Relaxed crystal structures

Zr2Pt (I4/mmm), relaxed in r2SCAN:
{"group": "I4/mmm", "cell": {"a": 3.372, "c": 10.517}, "sites": [["Pt", "2a", 0, 0, 0], ["Zr", "4e", 0, 0, 0.3442]]}

Zr2Cd (I4/mmm), relaxed in PBEsol:
{"group": "I4/mmm", "cell": {"a": 3.035, "c": 13.884}, "sites": [["Cd", "2a", 0, 0, 0], ["Zr", "4e", 0, 0, 0.3319]]}

Zr2Ru (I4/mmm), relaxed in r2SCAN:
{"group": "I4/mmm", "cell": {"a": 3.289, "c": 10.577}, "sites": [["Ru", "2a", 0, 0, 0], ["Zr", "4e", 0, 0, 0.3482]]}

Zr2Tc (I4/mmm), relaxed in PBEsol:
{"group": "I4/mmm", "cell": {"a": 3.282, "c": 10.454}, "sites": [["Tc", "2a", 0, 0, 0], ["Zr", "4e", 0, 0, 0.3508]]}

Hf2Hg (I4/mmm), relaxed in r2SCAN:
{"group": "I4/mmm", "cell": {"a": 3.343, "c": 11.549}, "sites": [["Hg", "2a", 0, 0, 0], ["Hf", "4e", 0, 0, 0.3347]]}

Ti2Au (I4/mmm), relaxed in PBEsol:
{"group": "I4/mmm", "cell": {"a": 2.99, "c": 11.129}, "sites": [["Au", "2a", 0, 0, 0], ["Ti", "4e", 0, 0, 0.3318]]}

ZrAu2 (I4/mmm), relaxed in PBEsol:
{"group": "I4/mmm", "cell": {"a": 3.542, "c": 8.73}, "sites": [["Zr", "2a", 0, 0, 0], ["Au", "4e", 0, 0, 0.3313]]}

HfAg2 (I4/mmm), relaxed in PBEsol:
{"group": "I4/mmm", "cell": {"a": 3.488, "c": 8.848}, "sites": [["Hf", "2a", 0, 0, 0], ["Ag", "4e", 0, 0, 0.3287]]}

Hf2Cd (I4/mmm), relaxed in r2SCAN:
{"group": "I4/mmm", "cell": {"a": 3.3, "c": 11.924}, "sites": [["Cd", "2a", 0, 0, 0], ["Hf", "4e", 0, 0, 0.3329]]}
